Relaxed structures: P4/nmm PrOI(001) on I-42d CuInSe2(101)

7 cells of PrOI(001) on 3 of CuInSe2(101), with [110] along [010]; the film is strained by −0.3% and −4.2% in the plane and +5.0% along its normal. The learned potential PET-MAD placed the film on the substrate, for up to three pairs of terminations. DFT then relaxed up to 6 Å on each side of the interface, with the rest of the substrate held and the rest of the film rigid, and the same atoms of each slab alone.

The interface (30 Cu, 28 I, 30 In, 28 O, 28 Pr and 60 Se atoms), relaxed in r2SCAN+rVV10:
204
Lattice="5.7861 0 0 -2.893 19.4621 0 0 0 57.6" pbc="T T F"
Se 1.385 5.8 6.642
Se -1.508 12.288 6.642
Se 1.385 18.775 6.642
Se 4.601 3.359 7.81
Se 1.708 9.846 7.81
Se -1.185 16.334 7.81
In 3.33 1.174 8.018
In 0.437 7.661 8.018
In 3.33 14.148 8.018
In 2.916 5.156 8.585
In 0.023 11.643 8.585
In 2.916 18.131 8.585
Se 1.321 0.78 9.545
Se 4.214 7.267 9.545
Se 1.321 13.754 9.545
Cu -0.144 2.715 9.867
Cu 2.749 9.202 9.867
Cu -0.144 15.69 9.867
Se 1.292 4.567 10.58
Se -1.601 11.055 10.58
Se 1.292 17.542 10.58
Cu 2.911 0.029 11.209
Cu 0.018 6.517 11.209
Cu 2.911 13.004 11.209
Se 4.328 1.921 11.736
Se 1.434 8.408 11.736
Se -1.458 14.896 11.736
In 2.893 3.944 12.531
In 0 10.431 12.531
In 2.893 16.919 12.531
Se 4.514 5.888 13.178
Se 1.621 12.376 13.178
Se -1.272 18.863 13.178
In 0 1.345 13.826
In 2.893 7.833 13.826
In 0 14.32 13.826
Se 1.446 3.367 14.629
Se -1.446 9.855 14.629
Se 1.446 16.342 14.629
Cu 0 5.234 15.12
Cu 2.893 11.721 15.12
Cu 0 18.209 15.12
Se 4.165 0.691 15.768
Se 1.272 7.178 15.768
Se -1.621 13.666 15.768
Cu 2.893 2.635 16.415
Cu 0 9.123 16.415
Cu 2.893 15.61 16.415
Se 4.34 4.502 16.906
Se 1.446 10.989 16.906
Se -1.446 17.476 16.906
In 0 0.037 17.71
In 2.893 6.524 17.71
In 0 13.011 17.71
Se 1.621 1.981 18.357
Se 4.514 8.469 18.357
Se 1.621 14.956 18.357
In 0 3.925 19.005
In 2.893 10.413 19.005
In 0 16.9 19.005
Se 1.446 5.948 19.808
Se -1.446 12.435 19.808
Se 1.446 18.922 19.808
Cu 2.893 1.327 20.299
Cu 0 7.814 20.299
Cu 2.893 14.302 20.299
Se 4.165 3.271 20.947
Se 1.272 9.759 20.947
Se -1.621 16.246 20.947
Cu 2.893 5.216 21.594
Cu 0 11.703 21.594
Cu 2.893 18.19 21.594
Se 1.446 0.595 22.085
Se 4.34 7.082 22.085
Se 1.446 13.569 22.085
In 0 2.617 22.889
In 2.893 9.104 22.889
In 0 15.592 22.889
Se 1.621 4.561 23.536
Se -1.272 11.049 23.536
Se 1.621 17.536 23.536
In 2.893 0.018 24.183
In 0 6.506 24.183
In 2.893 12.993 24.183
Se 4.34 2.041 24.987
Se 1.446 8.528 24.987
Se -1.446 15.015 24.987
Cu 2.893 3.907 25.478
Cu 0 10.395 25.478
Cu 2.893 16.882 25.478
Se 4.165 5.851 26.125
Se 1.272 12.339 26.125
Se -1.621 18.826 26.125
Cu 0.005 1.311 26.763
Cu 2.9 7.799 26.763
Cu 0.012 14.288 26.754
Se 1.441 3.174 27.253
Se 4.34 9.66 27.259
Se 1.458 16.142 27.255
In -0.035 5.153 28.083
In 2.872 11.646 28.076
In -0.013 18.131 28.063
Se 1.526 7.186 28.648
Se 4.431 0.692 28.655
Se -1.32 13.654 28.658
In 2.759 2.587 29.446
In 2.816 15.564 29.425
In -0.118 9.094 29.454
Se 4.172 4.725 30.142
Se 1.332 11.202 30.16
Se -1.534 17.668 30.152
Cu 0.301 0.482 30.257
Cu 3.168 7.047 30.269
Cu 0.324 13.545 30.289
Cu -0.037 3.326 30.979
Cu 2.892 9.76 30.976
Cu 0.047 16.242 30.967
Se 1.555 1.87 31.596
Se 4.509 8.338 31.619
Se 1.691 14.845 31.612
I 0.119 4.225 34.774
I 2.997 6.995 34.806
I 0.141 9.8 34.814
I 3.011 12.56 34.777
I 0.077 15.352 34.846
I 3.013 18.126 34.764
I 3.054 1.436 34.859
Pr 0.121 1.443 36.735
Pr 3.014 4.225 36.734
Pr 0.12 7.005 36.731
Pr 3.012 9.787 36.731
Pr 0.118 12.564 36.734
Pr 3.01 15.346 36.733
Pr 0.119 18.126 36.737
O 1.566 0.053 37.957
O 4.463 0.053 37.959
O 1.566 2.836 37.955
O 4.463 2.836 37.958
O 1.565 5.615 37.954
O 4.46 5.615 37.953
O 1.566 8.395 37.956
O 4.459 8.395 37.953
O -1.327 11.175 37.955
O 1.567 11.176 37.956
O -1.331 13.955 37.957
O 1.565 13.954 37.954
O -1.331 16.736 37.957
O 1.566 16.737 37.955
Pr 3.013 1.444 39.179
Pr 0.12 4.225 39.179
Pr 3.013 7.005 39.179
Pr 0.12 9.785 39.179
Pr 3.013 12.566 39.179
Pr 0.119 15.346 39.179
Pr 3.013 18.126 39.179
I 0.12 1.441 41.109
I 3.013 4.221 41.109
I 0.12 7.002 41.109
I 3.013 9.782 41.109
I 0.12 12.562 41.109
I 3.013 15.343 41.109
I 0.12 18.123 41.109
I 3.011 1.441 44.508
I 0.118 4.221 44.508
I 3.011 7.002 44.508
I 0.118 9.782 44.508
I 3.011 12.562 44.508
I 0.118 15.343 44.508
I 3.011 18.123 44.508
Pr 0.118 1.442 46.439
Pr 3.011 4.223 46.439
Pr 0.118 7.003 46.439
Pr 3.011 9.783 46.439
Pr 0.118 12.563 46.439
Pr 3.011 15.344 46.439
Pr 0.118 18.124 46.439
O 1.568 0.053 47.694
O 4.461 0.052 47.692
O 1.568 2.833 47.692
O 4.461 2.834 47.694
O 1.568 5.614 47.694
O 4.461 5.613 47.692
O 1.568 8.393 47.692
O 4.461 8.394 47.694
O -1.325 11.174 47.692
O 1.568 11.175 47.694
O -1.325 13.955 47.694
O 1.568 13.954 47.692
O -1.325 16.734 47.692
O 1.568 16.735 47.694
Pr 3.016 1.445 48.943
Pr 0.123 4.225 48.943
Pr 3.016 7.006 48.943
Pr 0.123 9.786 48.943
Pr 3.016 12.566 48.943
Pr 0.123 15.347 48.943
Pr 3.016 18.127 48.943
I 0.123 1.442 50.915
I 3.016 4.222 50.915
I 0.123 7.003 50.915
I 3.016 9.783 50.915
I 0.123 12.563 50.915
I 3.016 15.344 50.915
I 0.123 18.124 50.915

The strained slab of P4/nmm PrOI(001) alone (28 I, 28 O and 28 Pr atoms), relaxed in r2SCAN+rVV10:
84
Lattice="5.7861 0 0 -2.893 19.4621 0 0 0 30.24" pbc="T T F"
I 3.008 1.445 7.118
I 0.115 4.226 7.118
I 3.008 7.006 7.118
I 0.115 9.786 7.118
I 3.008 12.566 7.118
I 0.115 15.347 7.118
I 3.008 18.127 7.118
Pr 0.115 1.445 9.046
Pr 3.008 4.226 9.046
Pr 0.115 7.006 9.046
Pr 3.008 9.786 9.046
Pr 0.115 12.567 9.046
Pr 3.008 15.347 9.046
Pr 0.115 18.127 9.046
O 1.561 0.055 10.269
O 4.454 0.055 10.269
O 1.561 2.835 10.269
O 4.454 2.836 10.269
O 1.561 5.616 10.269
O 4.454 5.616 10.269
O 1.561 8.396 10.269
O 4.454 8.396 10.269
O -1.332 11.176 10.269
O 1.561 11.177 10.269
O -1.332 13.957 10.269
O 1.561 13.957 10.269
O -1.332 16.737 10.269
O 1.561 16.737 10.269
Pr 3.008 1.446 11.491
Pr 0.115 4.226 11.491
Pr 3.008 7.006 11.491
Pr 0.115 9.786 11.491
Pr 3.008 12.567 11.491
Pr 0.115 15.347 11.491
Pr 3.008 18.127 11.491
I 0.115 1.442 13.421
I 3.008 4.223 13.421
I 0.115 7.003 13.421
I 3.008 9.783 13.421
I 0.115 12.563 13.421
I 3.008 15.344 13.421
I 0.115 18.124 13.421
I 3.007 1.442 16.82
I 0.114 4.223 16.82
I 3.007 7.003 16.82
I 0.114 9.783 16.82
I 3.007 12.564 16.82
I 0.114 15.344 16.82
I 3.007 18.124 16.82
Pr 0.113 1.443 18.751
Pr 3.006 4.224 18.751
Pr 0.113 7.004 18.751
Pr 3.006 9.784 18.751
Pr 0.113 12.565 18.751
Pr 3.006 15.345 18.751
Pr 0.113 18.125 18.751
O 1.563 0.055 20.007
O 4.456 0.054 20.004
O 1.563 2.834 20.004
O 4.456 2.835 20.007
O 1.563 5.615 20.007
O 4.456 5.614 20.004
O 1.563 8.395 20.004
O 4.456 8.396 20.007
O -1.33 11.175 20.004
O 1.563 11.176 20.007
O -1.33 13.956 20.007
O 1.563 13.955 20.004
O -1.33 16.735 20.004
O 1.563 16.736 20.007
Pr 3.011 1.446 21.255
Pr 0.118 4.227 21.255
Pr 3.011 7.007 21.255
Pr 0.118 9.787 21.255
Pr 3.011 12.568 21.255
Pr 0.118 15.348 21.255
Pr 3.011 18.128 21.255
I 0.118 1.443 23.227
I 3.011 4.224 23.227
I 0.118 7.004 23.227
I 3.011 9.784 23.227
I 0.118 12.564 23.227
I 3.011 15.345 23.227
I 0.118 18.125 23.227

The interface (30 Cu, 28 I, 30 In, 28 O, 28 Pr and 60 Se atoms), relaxed in r2SCAN+rVV10:
204
Lattice="5.7861 0 0 -2.893 19.4621 0 0 0 57.6" pbc="T T F"
Se 1.609 2.059 6.621
Se 4.502 8.546 6.621
Se 1.609 15.033 6.621
Cu 0.001 0.679 7.395
Cu 2.894 7.167 7.395
Cu 0.001 13.654 7.395
Cu 0.295 3.376 7.99
Cu 3.188 9.863 7.99
Cu 0.295 16.351 7.99
Se 1.304 5.729 8.169
Se -1.589 12.217 8.169
Se 1.304 18.704 8.169
In 2.776 1.387 8.813
In -0.118 7.874 8.813
In 2.775 14.361 8.813
Se 4.431 3.284 9.628
Se 1.538 9.772 9.628
Se -1.355 16.259 9.628
In 2.871 5.309 10.217
In -0.022 11.796 10.217
In 2.871 18.284 10.217
Se 1.455 0.802 11.019
Se 4.348 7.289 11.019
Se 1.455 13.777 11.019
Cu 0 2.654 11.511
Cu 2.893 9.141 11.511
Cu 0 15.628 11.511
Se 1.272 4.598 12.159
Se -1.621 11.085 12.159
Se 1.272 17.573 12.159
Cu 2.893 0.055 12.806
Cu 0 6.542 12.806
Cu 2.893 13.03 12.806
Se 4.34 1.921 13.297
Se 1.446 8.409 13.297
Se -1.446 14.896 13.297
In 2.893 3.944 14.101
In 0 10.431 14.101
In 2.893 16.919 14.101
Se 4.514 5.888 14.748
Se 1.621 12.376 14.748
Se -1.272 18.863 14.748
In 0 1.345 15.395
In 2.893 7.833 15.395
In 0 14.32 15.395
Se 1.446 3.367 16.199
Se -1.446 9.855 16.199
Se 1.446 16.342 16.199
Cu 0 5.234 16.69
Cu 2.893 11.721 16.69
Cu 0 18.209 16.69
Se 4.165 0.691 17.337
Se 1.272 7.178 17.337
Se -1.621 13.666 17.337
Cu 2.893 2.635 17.985
Cu 0 9.123 17.985
Cu 2.893 15.61 17.985
Se 4.34 4.502 18.476
Se 1.446 10.989 18.476
Se -1.446 17.476 18.476
In 0 0.037 19.28
In 2.893 6.524 19.28
In 0 13.011 19.28
Se 1.621 1.981 19.927
Se 4.514 8.469 19.927
Se 1.621 14.956 19.927
In 0 3.925 20.574
In 2.893 10.413 20.574
In 0 16.9 20.574
Se 1.446 5.948 21.378
Se -1.446 12.435 21.378
Se 1.446 18.922 21.378
Cu 2.893 1.327 21.869
Cu 0 7.814 21.869
Cu 2.893 14.302 21.869
Se 4.165 3.271 22.516
Se 1.272 9.759 22.516
Se -1.621 16.246 22.516
Cu 2.893 5.216 23.164
Cu 0 11.703 23.164
Cu 2.893 18.19 23.164
Se 1.446 0.595 23.655
Se 4.34 7.082 23.655
Se 1.446 13.569 23.655
In 0 2.617 24.458
In 2.893 9.104 24.458
In 0 15.592 24.458
Se 1.621 4.561 25.106
Se -1.272 11.049 25.106
Se 1.621 17.536 25.106
In 2.893 0.018 25.753
In 0 6.506 25.753
In 2.893 12.993 25.753
Se 4.319 2.045 26.553
Se 1.444 8.523 26.562
Se -1.465 15.015 26.555
Cu 2.88 3.924 27.087
Cu 0.003 10.403 27.071
Cu 2.876 16.894 27.085
Se 4.176 5.869 27.699
Se 1.296 12.345 27.698
Se -1.621 18.845 27.682
Cu -0.147 1.222 28.414
Cu 2.765 7.717 28.432
Cu -0.135 14.182 28.4
Se 1.289 3.179 28.741
Se 1.285 16.142 28.737
Se 4.239 9.65 28.76
In 0.006 5.301 29.701
In 2.949 11.781 29.674
In -0.007 18.267 29.679
In 3.272 2.769 30.292
In 0.443 9.274 30.323
In 3.272 15.731 30.284
Se 4.572 0.596 30.463
Se 1.714 7.082 30.488
Se -1.169 13.588 30.473
Se 4.283 4.616 31.642
Se 1.443 11.157 31.634
Se -1.635 17.686 31.561
I 5.551 0.342 34.799
I 2.64 3.118 34.804
I -0.221 5.927 34.84
I 2.651 8.679 34.8
I -0.279 11.467 34.848
I 2.652 14.249 34.77
I -0.201 17.016 34.879
Pr 2.655 0.344 36.749
Pr -0.239 3.124 36.745
Pr 2.653 5.908 36.748
Pr 2.651 11.464 36.746
Pr -0.241 8.686 36.752
Pr -0.24 14.246 36.751
Pr 2.654 17.026 36.752
O 1.206 1.736 37.968
O 4.1 1.736 37.967
O 1.207 4.514 37.969
O 4.099 4.514 37.966
O 1.208 7.296 37.974
O 4.099 7.296 37.973
O 1.206 10.075 37.971
O 4.096 10.076 37.973
O -1.69 12.856 37.969
O 1.207 12.856 37.967
O -1.687 15.633 37.972
O 1.21 15.633 37.975
O -1.686 18.418 37.974
O 1.21 18.418 37.976
Pr 5.546 0.345 39.194
Pr 2.653 3.125 39.194
Pr -0.24 5.905 39.194
Pr 2.653 8.686 39.194
Pr -0.24 11.466 39.194
Pr 2.653 14.246 39.194
Pr -0.24 17.027 39.194
I 2.654 0.342 41.124
I -0.239 3.122 41.124
I 2.654 5.902 41.124
I -0.239 8.682 41.124
I 2.654 11.463 41.124
I -0.239 14.243 41.124
I 2.654 17.023 41.124
I 5.545 0.342 44.522
I 2.652 3.122 44.522
I -0.241 5.902 44.522
I 2.652 8.682 44.522
I -0.241 11.463 44.522
I 2.652 14.243 44.522
I -0.241 17.023 44.522
Pr 2.652 0.343 46.453
Pr -0.241 3.123 46.453
Pr 2.652 5.903 46.453
Pr -0.241 8.684 46.453
Pr 2.652 11.464 46.453
Pr -0.241 14.244 46.453
Pr 2.652 17.024 46.453
O 1.208 1.734 47.709
O 4.101 1.733 47.707
O 1.208 4.513 47.707
O 4.101 4.514 47.709
O 1.208 7.295 47.709
O 4.101 7.294 47.707
O 1.208 10.074 47.707
O 4.101 10.075 47.709
O -1.685 12.854 47.707
O 1.208 12.855 47.709
O -1.685 15.636 47.709
O 1.208 15.635 47.707
O -1.685 18.415 47.707
O 1.208 18.416 47.709
Pr 5.549 0.346 48.958
Pr 2.656 3.126 48.958
Pr -0.237 5.906 48.958
Pr 2.656 8.687 48.958
Pr -0.237 11.467 48.958
Pr 2.656 14.247 48.958
Pr -0.237 17.027 48.958
I 2.656 0.342 50.929
I -0.237 3.123 50.929
I 2.656 5.903 50.929
I -0.237 8.683 50.929
I 2.656 11.464 50.929
I -0.237 14.244 50.929
I 2.656 17.024 50.929
